Relaxed crystal structures

Co3Ni (Fm-3m), relaxed in r2SCAN:
{"group": "Fm-3m", "cell": {"a": 5.584}, "sites": [["Ni", "4a", 0, 0, 0], ["Co", "4b", 0.5, 0.5, 0.5], ["Co", "8c", 0.25, 0.25, 0.25]]}

Co3Ni (Pm-3n), relaxed in r2SCAN:
{"group": "Pm-3n", "cell": {"a": 4.426}, "sites": [["Ni", "2a", 0, 0, 0], ["Co", "6c", 0.25, 0, 0.5]]}

Co4Ni (P213), relaxed in r2SCAN:
{"group": "P2_13", "cell": {"a": 6.018}, "sites": [["Ni", "4a", 0.6911, 0.6911, 0.6911], ["Co", "4a", 0.0556, 0.0556, 0.0556], ["Co", "12b", 0.122, 0.1999, 0.4501]]}
